Relaxed structures from a DFT study of an adlayer of OH on N-terminated ε-TaN(10-11)

They can include metastable forms and reference structures, such as a clean host or a free molecule. Learned potentials proposed many of the starting structures, and made any amorphous part.

A slab (H14N48O14Ta48), relaxed in rev-vdW-DF2 with the first 56 atoms held:
124
Lattice="10.7408 0 0 0 10.4199 0 0 0 25" pbc="T T F"
N 3.712 1.023 6
N 9.083 3.628 6
N 3.712 6.233 6
N 9.083 8.838 6
Ta 5.541 0 6.553
Ta 0.17 2.605 6.553
Ta 5.541 5.21 6.553
Ta 0.17 7.815 6.553
Ta 2.224 0 6.961
N 7.594 0.559 6.961
Ta 7.594 2.605 6.961
N 2.224 3.164 6.961
Ta 2.224 5.21 6.961
N 7.594 5.769 6.961
Ta 7.594 7.815 6.961
N 2.224 8.374 6.961
Ta 9.648 0 7.369
Ta 4.277 2.605 7.369
Ta 9.648 5.21 7.369
Ta 4.277 7.815 7.369
N 0.735 1.023 7.922
N 6.106 3.628 7.922
N 0.735 6.233 7.922
N 6.106 8.838 7.922
N 5.292 1.023 8.447
N 10.662 3.628 8.447
N 5.292 6.233 8.447
N 10.662 8.838 8.447
Ta 7.12 0 9
Ta 1.75 2.605 9
Ta 7.12 5.21 9
Ta 1.75 7.815 9
Ta 3.803 0 9.408
N 9.174 0.559 9.408
Ta 9.174 2.605 9.408
N 3.803 3.164 9.408
Ta 3.803 5.21 9.408
N 9.174 5.769 9.408
Ta 9.174 7.815 9.408
N 3.803 8.374 9.408
Ta 0.486 0 9.816
Ta 5.857 2.605 9.816
Ta 0.486 5.21 9.816
Ta 5.857 7.815 9.816
N 2.315 1.023 10.369
N 7.685 3.628 10.369
N 2.315 6.233 10.369
N 7.685 8.838 10.369
N 6.872 1.023 10.894
N 1.501 3.628 10.894
N 6.872 6.233 10.894
N 1.501 8.838 10.894
Ta 8.7 0 11.447
Ta 3.33 2.605 11.447
Ta 8.7 5.21 11.447
Ta 3.33 7.815 11.447
Ta 5.379 0.009 11.839
N 0.015 0.565 11.848
Ta 10.739 2.606 11.828
N 5.394 3.18 11.829
Ta 5.379 5.219 11.839
N 0.015 5.775 11.848
Ta 10.739 7.816 11.828
N 5.394 8.39 11.829
Ta 2.099 5.203 12.241
Ta 2.099 10.413 12.241
Ta 7.461 2.618 12.266
Ta 7.461 7.828 12.267
N 3.899 1.022 12.777
N 9.282 3.648 12.797
N 3.899 6.231 12.777
N 9.282 8.858 12.797
N 8.398 1.04 13.437
N 3.051 3.563 13.403
N 8.399 6.25 13.437
N 3.051 8.773 13.403
Ta 5.014 2.597 13.878
Ta 10.382 5.191 13.937
Ta 5.014 7.807 13.878
Ta 10.382 10.4 13.937
N 1.658 0.558 14.171
N 6.934 3.209 14.196
N 1.657 5.768 14.172
N 6.934 8.419 14.196
Ta 1.492 2.552 14.357
Ta 1.492 7.762 14.357
Ta 6.802 0.02 14.474
Ta 6.803 5.23 14.474
Ta 9.056 2.619 14.81
Ta 3.604 5.14 14.796
Ta 9.056 7.829 14.81
Ta 3.604 10.349 14.796
N 5.14 1.049 15.136
N 0.06 3.617 15.09
N 5.14 6.258 15.136
N 0.06 8.827 15.09
O 8.673 4.638 15.277
O 8.674 9.848 15.276
O 10.401 1.207 15.629
O 10.4 6.417 15.629
O 4.632 3.578 15.677
O 4.632 8.788 15.678
O 2.328 2.411 16.178
O 2.327 7.621 16.178
H 4.086 3.003 16.27
H 8.473 4.657 16.253
H 4.086 8.213 16.27
H 8.474 9.868 16.253
O 6.886 0.061 16.549
H 10.137 0.916 16.523
O 6.887 5.272 16.55
H 10.135 6.126 16.523
O 8.31 2.329 16.562
O 2.781 4.997 16.597
O 8.311 7.54 16.562
O 2.78 10.206 16.597
H 2.216 3.28 16.652
H 2.214 8.491 16.652
H 2.275 0.601 16.807
H 7.646 1.625 16.782
H 2.275 5.811 16.807
H 7.645 6.838 16.784
H 6.012 0.18 16.961
H 6.012 5.388 16.961

A slab (H15N48O15Ta48), relaxed in rev-vdW-DF2 with the first 56 atoms held:
126
Lattice="10.7408 0 0 0 10.4199 0 0 0 25" pbc="T T F"
N 3.712 1.023 6
N 9.083 3.628 6
N 3.712 6.233 6
N 9.083 8.838 6
Ta 5.541 0 6.553
Ta 0.17 2.605 6.553
Ta 5.541 5.21 6.553
Ta 0.17 7.815 6.553
Ta 2.224 0 6.961
N 7.594 0.559 6.961
Ta 7.594 2.605 6.961
N 2.224 3.164 6.961
Ta 2.224 5.21 6.961
N 7.594 5.769 6.961
Ta 7.594 7.815 6.961
N 2.224 8.374 6.961
Ta 9.648 0 7.369
Ta 4.277 2.605 7.369
Ta 9.648 5.21 7.369
Ta 4.277 7.815 7.369
N 0.735 1.023 7.922
N 6.106 3.628 7.922
N 0.735 6.233 7.922
N 6.106 8.838 7.922
N 5.292 1.023 8.447
N 10.662 3.628 8.447
N 5.292 6.233 8.447
N 10.662 8.838 8.447
Ta 7.12 0 9
Ta 1.75 2.605 9
Ta 7.12 5.21 9
Ta 1.75 7.815 9
Ta 3.803 0 9.408
N 9.174 0.559 9.408
Ta 9.174 2.605 9.408
N 3.803 3.164 9.408
Ta 3.803 5.21 9.408
N 9.174 5.769 9.408
Ta 9.174 7.815 9.408
N 3.803 8.374 9.408
Ta 0.486 0 9.816
Ta 5.857 2.605 9.816
Ta 0.486 5.21 9.816
Ta 5.857 7.815 9.816
N 2.315 1.023 10.369
N 7.685 3.628 10.369
N 2.315 6.233 10.369
N 7.685 8.838 10.369
N 6.872 1.023 10.894
N 1.501 3.628 10.894
N 6.872 6.233 10.894
N 1.501 8.838 10.894
Ta 8.7 0 11.447
Ta 3.33 2.605 11.447
Ta 8.7 5.21 11.447
Ta 3.33 7.815 11.447
Ta 5.388 0.002 11.85
Ta 0.013 2.588 11.842
N 0.012 5.772 11.814
Ta 0.004 7.807 11.808
N 5.398 8.384 11.823
N 0.018 0.556 11.879
N 5.405 3.204 11.887
Ta 5.385 5.256 11.923
Ta 2.08 5.2 12.232
Ta 7.489 7.847 12.212
Ta 2.089 0.008 12.269
Ta 7.459 2.588 12.282
N 3.903 1.01 12.794
N 9.277 3.606 12.768
N 3.815 6.265 12.779
N 9.299 8.826 12.797
N 8.418 0.992 13.411
N 3.068 3.563 13.382
N 8.425 6.15 13.445
N 3.041 8.79 13.369
Ta 10.355 5.152 13.848
Ta 5.022 7.741 13.787
Ta 4.992 2.507 13.934
Ta 10.373 10.385 13.997
N 6.955 8.359 14.109
N 1.659 0.591 14.237
N 6.971 3.33 14.204
N 5.616 5.724 14.196
N 1.621 5.801 14.175
Ta 1.523 7.759 14.336
Ta 1.543 2.634 14.508
Ta 6.843 10.375 14.588
Ta 3.627 5.145 14.743
Ta 9.04 7.753 14.722
Ta 8.953 2.636 14.76
Ta 3.612 10.288 14.808
Ta 7.37 5.144 14.993
N 10.716 3.604 15.058
N 0.038 8.734 15.089
N 5.2 0.967 15.184
O 8.691 9.717 15.306
O 4.568 3.559 15.504
O 4.495 8.547 15.582
O 10.129 1.138 15.728
O 10.017 6.172 15.663
O 7.67 1.505 15.965
O 2.277 4.22 16.018
H 1.439 4.721 16.095
H 3.844 8.001 16.114
H 0.216 1.426 16.248
O 7.755 6.999 16.164
O 2.123 7.654 16.243
H 8.898 10.11 16.183
H 6.837 1.885 16.299
O 8.539 4.04 16.386
H 9.614 5.639 16.388
H 7.118 7.756 16.384
O 1.646 1.886 16.479
H 5.58 4.073 16.516
O 4.126 6.085 16.474
O 6.68 9.513 16.483
O 2.921 10.149 16.62
H 1.977 8.506 16.718
H 2.358 0.546 16.793
O 6.227 4.792 16.868
H 5.811 9.652 16.894
H 1.853 2.663 17.032
H 5.519 5.513 16.98
H 3.361 6.219 17.063
H 8.02 3.791 17.174

A slab (H15N48O15Ta48), relaxed in rev-vdW-DF2 with the first 56 atoms held:
126
Lattice="10.7408 0 0 0 10.4199 0 0 0 25" pbc="T T F"
N 3.712 1.023 6
N 9.083 3.628 6
N 3.712 6.233 6
N 9.083 8.838 6
Ta 5.541 0 6.553
Ta 0.17 2.605 6.553
Ta 5.541 5.21 6.553
Ta 0.17 7.815 6.553
Ta 2.224 0 6.961
N 7.594 0.559 6.961
Ta 7.594 2.605 6.961
N 2.224 3.164 6.961
Ta 2.224 5.21 6.961
N 7.594 5.769 6.961
Ta 7.594 7.815 6.961
N 2.224 8.374 6.961
Ta 9.648 0 7.369
Ta 4.277 2.605 7.369
Ta 9.648 5.21 7.369
Ta 4.277 7.815 7.369
N 0.735 1.023 7.922
N 6.106 3.628 7.922
N 0.735 6.233 7.922
N 6.106 8.838 7.922
N 5.292 1.023 8.447
N 10.662 3.628 8.447
N 5.292 6.233 8.447
N 10.662 8.838 8.447
Ta 7.12 0 9
Ta 1.75 2.605 9
Ta 7.12 5.21 9
Ta 1.75 7.815 9
Ta 3.803 0 9.408
N 9.174 0.559 9.408
Ta 9.174 2.605 9.408
N 3.803 3.164 9.408
Ta 3.803 5.21 9.408
N 9.174 5.769 9.408
Ta 9.174 7.815 9.408
N 3.803 8.374 9.408
Ta 0.486 0 9.816
Ta 5.857 2.605 9.816
Ta 0.486 5.21 9.816
Ta 5.857 7.815 9.816
N 2.315 1.023 10.369
N 7.685 3.628 10.369
N 2.315 6.233 10.369
N 7.685 8.838 10.369
N 6.872 1.023 10.894
N 1.501 3.628 10.894
N 6.872 6.233 10.894
N 1.501 8.838 10.894
Ta 8.7 0 11.447
Ta 3.33 2.605 11.447
Ta 8.7 5.21 11.447
Ta 3.33 7.815 11.447
Ta 0.001 2.581 11.821
N 0.015 5.763 11.821
Ta 0.007 7.799 11.799
N 5.392 8.38 11.825
Ta 5.391 0 11.858
N 0.013 0.546 11.862
N 5.401 3.208 11.889
Ta 5.388 5.263 11.931
Ta 2.091 5.195 12.232
Ta 7.482 7.838 12.229
Ta 2.089 0.003 12.264
Ta 7.458 2.597 12.277
N 3.911 1.02 12.811
N 9.276 3.609 12.769
N 3.818 6.266 12.769
N 9.299 8.815 12.758
N 8.43 1.012 13.37
N 3.088 3.587 13.448
N 3.055 8.797 13.37
N 8.414 6.16 13.457
Ta 10.356 5.154 13.847
Ta 4.996 7.754 13.808
Ta 5.021 2.521 13.925
Ta 10.337 10.359 13.992
N 6.928 8.352 14.137
N 1.639 0.524 14.227
N 6.976 3.298 14.208
N 1.619 5.785 14.163
N 5.554 5.699 14.278
Ta 1.534 7.762 14.348
Ta 1.489 2.539 14.36
Ta 6.919 10.395 14.457
Ta 9.039 7.795 14.731
Ta 8.989 2.628 14.759
Ta 3.546 5.19 14.781
Ta 3.629 10.284 14.812
N 0.038 3.577 15.032
N 5.245 0.971 15.15
Ta 7.297 5.091 15.113
N 0.048 8.739 15.081
O 8.694 9.713 15.201
O 4.546 8.622 15.546
O 4.537 3.579 15.65
O 10.21 1.175 15.732
O 10.106 6.189 15.651
O 7.68 1.457 15.971
H 3.894 2.975 16.128
H 6.872 1.964 16.187
O 2.349 2.257 16.179
O 7.898 6.976 16.203
O 2.136 7.628 16.2
H 9.649 0.633 16.328
H 1.497 5.172 16.349
O 8.625 3.962 16.378
O 2.391 4.791 16.432
H 9.681 5.683 16.38
H 4.301 7.306 16.466
H 5.621 9.198 16.512
H 2.165 3.122 16.644
H 7.217 7.582 16.566
H 2.197 8.514 16.649
O 2.882 10.16 16.632
O 4.304 6.323 16.694
O 6.589 9.458 16.658
H 2.373 0.565 16.819
O 6.474 4.85 16.861
H 5.644 5.341 17.043
H 8.075 3.745 17.159
H 3.457 6.151 17.17
H 6.639 10.207 17.278

A slab (H15N48O15Ta48), relaxed in rev-vdW-DF2 with the first 56 atoms held:
126
Lattice="10.7408 0 0 0 10.4199 0 0 0 25" pbc="T T F"
N 3.712 1.023 6
N 9.083 3.628 6
N 3.712 6.233 6
N 9.083 8.838 6
Ta 5.541 0 6.553
Ta 0.17 2.605 6.553
Ta 5.541 5.21 6.553
Ta 0.17 7.815 6.553
Ta 2.224 0 6.961
N 7.594 0.559 6.961
Ta 7.594 2.605 6.961
N 2.224 3.164 6.961
Ta 2.224 5.21 6.961
N 7.594 5.769 6.961
Ta 7.594 7.815 6.961
N 2.224 8.374 6.961
Ta 9.648 0 7.369
Ta 4.277 2.605 7.369
Ta 9.648 5.21 7.369
Ta 4.277 7.815 7.369
N 0.735 1.023 7.922
N 6.106 3.628 7.922
N 0.735 6.233 7.922
N 6.106 8.838 7.922
N 5.292 1.023 8.447
N 10.662 3.628 8.447
N 5.292 6.233 8.447
N 10.662 8.838 8.447
Ta 7.12 0 9
Ta 1.75 2.605 9
Ta 7.12 5.21 9
Ta 1.75 7.815 9
Ta 3.803 0 9.408
N 9.174 0.559 9.408
Ta 9.174 2.605 9.408
N 3.803 3.164 9.408
Ta 3.803 5.21 9.408
N 9.174 5.769 9.408
Ta 9.174 7.815 9.408
N 3.803 8.374 9.408
Ta 0.486 0 9.816
Ta 5.857 2.605 9.816
Ta 0.486 5.21 9.816
Ta 5.857 7.815 9.816
N 2.315 1.023 10.369
N 7.685 3.628 10.369
N 2.315 6.233 10.369
N 7.685 8.838 10.369
N 6.872 1.023 10.894
N 1.501 3.628 10.894
N 6.872 6.233 10.894
N 1.501 8.838 10.894
Ta 8.7 0 11.447
Ta 3.33 2.605 11.447
Ta 8.7 5.21 11.447
Ta 3.33 7.815 11.447
N 0.032 0.561 11.837
N 0.007 5.779 11.844
N 5.387 8.375 11.822
Ta 5.394 10.411 11.83
Ta 0.015 2.601 11.856
N 5.404 3.203 11.88
Ta 5.387 5.255 11.901
Ta 0.009 7.822 11.869
Ta 2.073 5.196 12.244
Ta 7.482 7.832 12.227
Ta 7.462 2.602 12.272
Ta 2.102 10.417 12.259
N 3.815 6.252 12.748
N 3.916 1.002 12.773
N 9.271 3.614 12.804
N 9.278 8.854 12.856
N 8.435 0.976 13.37
N 3.08 3.564 13.369
N 3.073 8.79 13.409
N 8.407 6.131 13.518
Ta 4.993 7.73 13.792
Ta 10.408 0.043 13.893
Ta 4.977 2.497 13.891
Ta 10.363 5.156 13.887
N 6.933 8.341 14.123
N 1.663 0.595 14.221
N 6.989 3.285 14.194
N 1.614 5.833 14.199
N 5.534 5.743 14.297
Ta 1.543 7.787 14.331
Ta 1.517 2.606 14.373
Ta 6.911 10.397 14.407
Ta 3.574 5.205 14.749
Ta 8.981 2.559 14.78
Ta 8.935 7.776 14.767
Ta 3.663 10.374 14.76
N 5.337 0.939 15.106
N 10.687 3.593 15.113
Ta 7.164 5.058 15.152
N 10.691 8.841 15.192
O 9.958 0.968 15.581
O 4.652 3.584 15.596
O 4.739 8.689 15.627
O 10.121 6.271 15.671
O 8.159 9.451 15.794
O 2.311 3.943 15.892
O 7.63 1.443 15.96
H 6.783 1.886 16.16
H 1.49 4.406 16.162
O 7.853 6.838 16.205
H 4.12 3.203 16.32
O 2.079 7.916 16.3
H 4.269 8.193 16.328
H 8.753 10.089 16.262
H 0.313 1.331 16.433
O 8.508 3.944 16.392
H 9.695 5.764 16.397
O 3.799 6.042 16.521
H 7.111 7.305 16.63
H 2.362 8.838 16.615
O 10.558 8.976 16.633
O 3.021 10.289 16.622
O 1.246 1.73 16.674
H 3.092 6.72 16.731
H 2.326 0.545 16.848
O 6.304 5.001 16.903
H 0.552 8.368 16.927
H 5.398 5.383 17.004
H 1.113 2.513 17.235
H 7.992 3.654 17.169

A slab (H15N48O15Ta48), relaxed in rev-vdW-DF2 with the first 56 atoms held:
126
Lattice="10.7408 0 0 0 10.4199 0 0 0 25" pbc="T T F"
N 3.712 1.023 6
N 9.083 3.628 6
N 3.712 6.233 6
N 9.083 8.838 6
Ta 5.541 0 6.553
Ta 0.17 2.605 6.553
Ta 5.541 5.21 6.553
Ta 0.17 7.815 6.553
Ta 2.224 0 6.961
N 7.594 0.559 6.961
Ta 7.594 2.605 6.961
N 2.224 3.164 6.961
Ta 2.224 5.21 6.961
N 7.594 5.769 6.961
Ta 7.594 7.815 6.961
N 2.224 8.374 6.961
Ta 9.648 0 7.369
Ta 4.277 2.605 7.369
Ta 9.648 5.21 7.369
Ta 4.277 7.815 7.369
N 0.735 1.023 7.922
N 6.106 3.628 7.922
N 0.735 6.233 7.922
N 6.106 8.838 7.922
N 5.292 1.023 8.447
N 10.662 3.628 8.447
N 5.292 6.233 8.447
N 10.662 8.838 8.447
Ta 7.12 0 9
Ta 1.75 2.605 9
Ta 7.12 5.21 9
Ta 1.75 7.815 9
Ta 3.803 0 9.408
N 9.174 0.559 9.408
Ta 9.174 2.605 9.408
N 3.803 3.164 9.408
Ta 3.803 5.21 9.408
N 9.174 5.769 9.408
Ta 9.174 7.815 9.408
N 3.803 8.374 9.408
Ta 0.486 0 9.816
Ta 5.857 2.605 9.816
Ta 0.486 5.21 9.816
Ta 5.857 7.815 9.816
N 2.315 1.023 10.369
N 7.685 3.628 10.369
N 2.315 6.233 10.369
N 7.685 8.838 10.369
N 6.872 1.023 10.894
N 1.501 3.628 10.894
N 6.872 6.233 10.894
N 1.501 8.838 10.894
Ta 8.7 0 11.447
Ta 3.33 2.605 11.447
Ta 8.7 5.21 11.447
Ta 3.33 7.815 11.447
N 0.023 0.565 11.842
Ta 5.366 5.224 11.812
N 0.031 5.777 11.837
N 5.382 8.378 11.816
Ta 5.39 10.416 11.831
Ta 0.009 2.608 11.863
N 5.391 3.196 11.862
Ta 0.001 7.824 11.873
Ta 7.479 7.817 12.227
Ta 7.442 2.614 12.29
Ta 2.089 5.191 12.255
Ta 2.09 10.417 12.263
N 3.906 1.001 12.776
N 9.257 3.624 12.833
N 3.874 6.223 12.763
N 9.267 8.859 12.859
N 8.491 6.206 13.348
N 8.416 0.984 13.379
N 3.088 3.578 13.39
N 3.054 8.805 13.403
Ta 4.959 7.768 13.814
Ta 10.378 0.019 13.896
Ta 4.968 2.492 13.881
Ta 10.362 5.18 13.869
N 6.912 8.339 14.116
N 1.633 0.583 14.23
N 6.955 3.328 14.23
N 1.595 5.845 14.206
Ta 1.529 7.808 14.334
Ta 1.508 2.598 14.363
Ta 6.915 10.389 14.427
N 5.471 6.005 14.689
Ta 8.975 2.558 14.789
Ta 3.533 5.271 14.805
Ta 8.826 7.667 14.764
Ta 3.653 10.401 14.766
N 5.346 0.958 15.114
N 10.663 3.598 15.125
N 10.589 8.773 15.188
O 9.923 0.959 15.561
Ta 6.599 4.792 15.632
O 4.789 3.677 15.65
O 9.991 6.196 15.681
O 4.705 8.723 15.655
O 2.372 3.84 15.867
O 8.057 9.357 15.856
O 7.65 1.433 16.004
H 6.776 1.808 16.225
O 7.596 6.636 16.156
H 1.626 4.314 16.286
H 9.521 5.564 16.281
O 2.045 8.02 16.302
H 4.183 8.243 16.331
O 8.44 4.051 16.369
H 6.888 7.268 16.394
H 8.652 9.932 16.389
H 0.272 1.303 16.474
H 4.337 3.354 16.458
H 2.337 8.941 16.62
O 10.479 8.942 16.626
O 3.032 10.36 16.641
O 3.528 5.966 16.655
O 1.179 1.71 16.75
H 2.913 6.741 16.797
H 2.33 0.607 16.871
H 0.529 8.407 16.921
H 1.003 2.49 17.301
H 8.344 3.763 17.296
O 6.119 4.714 17.519
H 5.255 5.143 17.716

A slab (H15N48O15Ta48), relaxed in rev-vdW-DF2 with the first 56 atoms held:
126
Lattice="10.7408 0 0 0 10.4199 0 0 0 25" pbc="T T F"
N 3.712 1.023 6
N 9.083 3.628 6
N 3.712 6.233 6
N 9.083 8.838 6
Ta 5.541 0 6.553
Ta 0.17 2.605 6.553
Ta 5.541 5.21 6.553
Ta 0.17 7.815 6.553
Ta 2.224 0 6.961
N 7.594 0.559 6.961
Ta 7.594 2.605 6.961
N 2.224 3.164 6.961
Ta 2.224 5.21 6.961
N 7.594 5.769 6.961
Ta 7.594 7.815 6.961
N 2.224 8.374 6.961
Ta 9.648 0 7.369
Ta 4.277 2.605 7.369
Ta 9.648 5.21 7.369
Ta 4.277 7.815 7.369
N 0.735 1.023 7.922
N 6.106 3.628 7.922
N 0.735 6.233 7.922
N 6.106 8.838 7.922
N 5.292 1.023 8.447
N 10.662 3.628 8.447
N 5.292 6.233 8.447
N 10.662 8.838 8.447
Ta 7.12 0 9
Ta 1.75 2.605 9
Ta 7.12 5.21 9
Ta 1.75 7.815 9
Ta 3.803 0 9.408
N 9.174 0.559 9.408
Ta 9.174 2.605 9.408
N 3.803 3.164 9.408
Ta 3.803 5.21 9.408
N 9.174 5.769 9.408
Ta 9.174 7.815 9.408
N 3.803 8.374 9.408
Ta 0.486 0 9.816
Ta 5.857 2.605 9.816
Ta 0.486 5.21 9.816
Ta 5.857 7.815 9.816
N 2.315 1.023 10.369
N 7.685 3.628 10.369
N 2.315 6.233 10.369
N 7.685 8.838 10.369
N 6.872 1.023 10.894
N 1.501 3.628 10.894
N 6.872 6.233 10.894
N 1.501 8.838 10.894
Ta 8.7 0 11.447
Ta 3.33 2.605 11.447
Ta 8.7 5.21 11.447
Ta 3.33 7.815 11.447
Ta 5.385 0.003 11.841
N 0.026 0.564 11.843
Ta 0.006 2.61 11.849
Ta 5.362 5.231 11.803
N 5.382 8.382 11.819
N 5.395 3.197 11.86
N 0.009 5.786 11.852
Ta 0.013 7.831 11.883
Ta 7.454 7.814 12.237
Ta 2.108 0.004 12.252
Ta 7.461 2.608 12.263
Ta 2.085 5.203 12.258
N 3.913 1.013 12.822
N 9.262 3.628 12.813
N 3.873 6.216 12.773
N 9.263 8.854 12.864
N 8.435 0.991 13.378
N 3.09 3.596 13.39
N 3.112 8.822 13.356
N 8.378 6.104 13.536
Ta 4.97 7.751 13.823
Ta 10.393 0.044 13.901
Ta 5.007 2.544 13.894
Ta 10.356 5.201 13.877
N 6.915 8.371 14.13
N 1.632 0.633 14.202
N 6.957 3.363 14.174
N 1.592 5.858 14.213
Ta 1.472 2.632 14.27
Ta 1.575 7.833 14.266
Ta 6.909 10.418 14.406
Ta 8.883 7.77 14.734
Ta 8.99 2.574 14.779
N 5.353 5.958 14.801
Ta 3.467 5.208 14.877
Ta 3.602 10.383 14.859
N 5.356 0.976 15.071
N 10.685 3.608 15.076
Ta 7.005 5.104 15.196
N 10.673 8.779 15.182
O 10.026 1.028 15.566
O 4.561 3.513 15.645
O 10.072 6.277 15.713
O 4.784 8.772 15.686
O 8.179 9.469 15.807
O 2.213 3.839 15.936
O 2.376 8.924 15.88
O 7.66 1.498 15.971
H 6.804 1.917 16.194
H 1.322 4.194 16.162
O 7.756 6.862 16.203
H 4.073 2.898 16.251
O 8.554 4.059 16.308
H 9.595 5.663 16.327
H 4.179 8.282 16.291
H 8.772 10.098 16.282
O 3.235 1.038 16.466
H 6.999 7.402 16.503
H 1.661 9.258 16.475
O 3.473 6.054 16.701
O 10.702 8.993 16.659
H 2.357 1.07 16.947
H 0.183 1.144 17.004
O 6.357 4.771 17.029
H 10.658 8.073 17.004
H 8.046 3.8 17.105
H 5.44 5.069 17.195
H 2.882 5.67 17.37
O 0.862 1.235 17.731
H 0.791 2.157 18.03

A slab (H15N48O15Ta48), relaxed in rev-vdW-DF2 with the first 56 atoms held:
126
Lattice="10.7408 0 0 0 10.4199 0 0 0 25" pbc="T T F"
N 3.712 1.023 6
N 9.083 3.628 6
N 3.712 6.233 6
N 9.083 8.838 6
Ta 5.541 0 6.553
Ta 0.17 2.605 6.553
Ta 5.541 5.21 6.553
Ta 0.17 7.815 6.553
Ta 2.224 0 6.961
N 7.594 0.559 6.961
Ta 7.594 2.605 6.961
N 2.224 3.164 6.961
Ta 2.224 5.21 6.961
N 7.594 5.769 6.961
Ta 7.594 7.815 6.961
N 2.224 8.374 6.961
Ta 9.648 0 7.369
Ta 4.277 2.605 7.369
Ta 9.648 5.21 7.369
Ta 4.277 7.815 7.369
N 0.735 1.023 7.922
N 6.106 3.628 7.922
N 0.735 6.233 7.922
N 6.106 8.838 7.922
N 5.292 1.023 8.447
N 10.662 3.628 8.447
N 5.292 6.233 8.447
N 10.662 8.838 8.447
Ta 7.12 0 9
Ta 1.75 2.605 9
Ta 7.12 5.21 9
Ta 1.75 7.815 9
Ta 3.803 0 9.408
N 9.174 0.559 9.408
Ta 9.174 2.605 9.408
N 3.803 3.164 9.408
Ta 3.803 5.21 9.408
N 9.174 5.769 9.408
Ta 9.174 7.815 9.408
N 3.803 8.374 9.408
Ta 0.486 0 9.816
Ta 5.857 2.605 9.816
Ta 0.486 5.21 9.816
Ta 5.857 7.815 9.816
N 2.315 1.023 10.369
N 7.685 3.628 10.369
N 2.315 6.233 10.369
N 7.685 8.838 10.369
N 6.872 1.023 10.894
N 1.501 3.628 10.894
N 6.872 6.233 10.894
N 1.501 8.838 10.894
Ta 8.7 0 11.447
Ta 3.33 2.605 11.447
Ta 8.7 5.21 11.447
Ta 3.33 7.815 11.447
Ta 5.388 0.001 11.846
Ta 10.729 2.603 11.83
Ta 5.374 5.208 11.787
N 0.017 5.776 11.831
N 5.385 8.387 11.824
N 0.01 0.558 11.861
N 5.384 3.187 11.858
Ta 0.021 7.811 11.854
Ta 2.102 5.192 12.235
Ta 2.079 0.011 12.26
Ta 7.443 2.623 12.273
Ta 7.45 7.821 12.266
N 3.903 1.018 12.794
N 9.259 3.642 12.798
N 3.916 6.209 12.77
N 9.287 8.823 12.803
N 8.414 1.056 13.363
N 3.055 3.574 13.403
N 3.077 8.807 13.38
N 8.4 6.148 13.519
Ta 4.968 7.769 13.845
Ta 4.969 2.543 13.906
Ta 10.38 5.199 13.855
Ta 10.314 0.003 13.964
N 1.619 0.596 14.201
N 6.938 3.432 14.175
N 1.634 5.772 14.175
N 6.912 8.394 14.181
Ta 1.457 2.587 14.316
Ta 1.627 7.733 14.304
Ta 6.918 0.006 14.445
Ta 8.99 2.659 14.753
Ta 3.563 5.196 14.765
Ta 9.002 7.8 14.767
Ta 3.619 10.398 14.761
N 5.332 6.089 14.988
N 5.284 0.984 15.14
N 10.735 3.638 15.061
N 0.094 8.763 15.147
Ta 7.009 5.188 15.174
O 8.709 9.757 15.162
O 10.184 1.205 15.723
O 4.453 3.526 15.654
O 10.143 6.254 15.654
O 4.501 8.7 15.697
O 7.681 1.558 15.976
H 3.689 3.055 16.143
H 6.852 2.041 16.18
O 2.185 2.61 16.246
O 7.839 6.918 16.216
H 3.736 8.207 16.15
H 9.639 0.655 16.329
O 8.586 4.157 16.26
H 9.692 5.656 16.302
O 2.192 7.871 16.304
O 2.987 5.351 16.624
H 7.154 7.535 16.553
O 10.466 8.773 16.582
H 5.666 9.301 16.638
O 2.851 10.41 16.591
H 2.114 8.79 16.686
O 6.644 9.518 16.682
H 2.311 0.797 16.75
H 1.748 3.288 16.796
H 2.506 6.185 16.833
H 0.297 8.045 16.926
O 6.394 4.68 16.989
H 8.076 3.916 17.064
H 5.443 4.802 17.164
H 6.782 10.288 17.264
